Relaxed crystal structures

SrMnFe3As3 (P4/nmm), relaxed in PBE:
{"group": "P4/nmm", "origin": 1, "cell": {"a": 3.877, "c": 17.736}, "sites": [["Fe", "2a", 0, 0, 0], ["As", "2c", 0, 0.5, 0.0714], ["Sr", "2c", 0, 0.5, 0.8297], ["As", "2c", 0, 0.5, 0.2687], ["Fe", "4f", 0, 0, 0.3418], ["Mn", "2c", 0, 0.5, 0.4422], ["As", "2c", 0, 0.5, 0.5829]]}
